Hf4SiP (I422)

This crystal was modelled from Hf4AlP (I422; itself a constructed crystal) by replacing Al by Si.

Method
The geometry is from r2SCAN (our DFT code, 500 eV cutoff) under symmetry constraints. Values from PBEsol (our DFT code) follow a separate relaxation.

Computing times, on virtual CPUs of a shared AMD EPYC server
Method | k-points | One run
r2SCAN (our DFT code) | 8×8×8 | 85 s on 1 CPU
PBEsol (our DFT code) | 8×8×8 | 52 s on 1 CPU
v2-sregTM (VASP) | 8×8×8 | not given
r2SCAN+D3(BJ) (our DFT code) | 8×8×8 | 49 s on 1 CPU
HSE06 (our DFT code) | 7×7×7 | 2.3 min on 6 CPUs
One run is the wall time to compute the 6-atom cell from scratch, at fixed geometry with those k-points, plus any analysis of its bands, orbitals and charges, which differs between methods.

The formation energy's elemental references include orthorhombic P. The plasma energy is the unscreened one, from the bands' slopes on the Fermi surface, which was sampled on a fine grid of its own, and not on the k-mesh. It is not the plasmon's energy, which is shifted by transitions between bands. Among metals that have been measured, Drude fits to optical data mostly come within 10% of such values for simple and noble metals. They are up to about 40% lower for transition metals and their compounds, and lower still for strongly correlated ones. The mean over directions is a root mean square, and can be far from the value in any one direction: here the values in the basal plane and along c differ by a factor of up to 2.6. Spin-orbit coupling can matter with Hf: in tests on metals with 5d elements, it lowered the plasma energy by 5% typically and 17% at most. The resistivity is only the part that phonons cause in a perfect, ordered crystal, by the Boltzmann equation with harmonic phonons and no thermal expansion. In tests, half of 74 compounds measured 1.1 to 2 times r2SCAN's value, or 1.2 to 2.1 times PBEsol's, in part from their defects. A quarter measured more, carbides often several times as much, and a few about a third less than was computed. Spin-orbit coupling is left out, and can matter with Hf: in tests with Ta, W, Re, Ir and Pt, leaving it out put the resistivity 4 to 36% low. The mean over directions is the inverse of the mean conductivity, and is near a polycrystal's value.

Structure
data_Hf4SiP
_symmetry_space_group_name_H-M 'I422'
_symmetry_Int_Tables_number 97
_cell_length_a 6.451
_cell_length_b 6.451
_cell_length_c 5.199
_cell_angle_alpha 90
_cell_angle_beta 90
_cell_angle_gamma 90
loop_
_atom_site_label
_atom_site_fract_x
_atom_site_fract_y
_atom_site_fract_z
Si1 0 0 0
P1 0 0 0.5
Hf1 0.3414 0.1586 0.25

Stability
At 0 K, r2SCAN finds no imaginary vibration in a supercell of 48 atoms.

Properties
Property | r2SCAN | PBEsol
Formation energy (eV/atom) | −0.938 | −0.946
Volume per atom (Å³) | 18.03 | 17.65
Resistivity from phonons at 300 K (mean over directions), in μΩ cm | 18.5 | 18.7
Drude plasma energy (mean over directions), in eV | 3.82 | 3.65

It has no band gap in r2SCAN, and the states at the Fermi level are mainly Hf d. It has none in HSE06 either.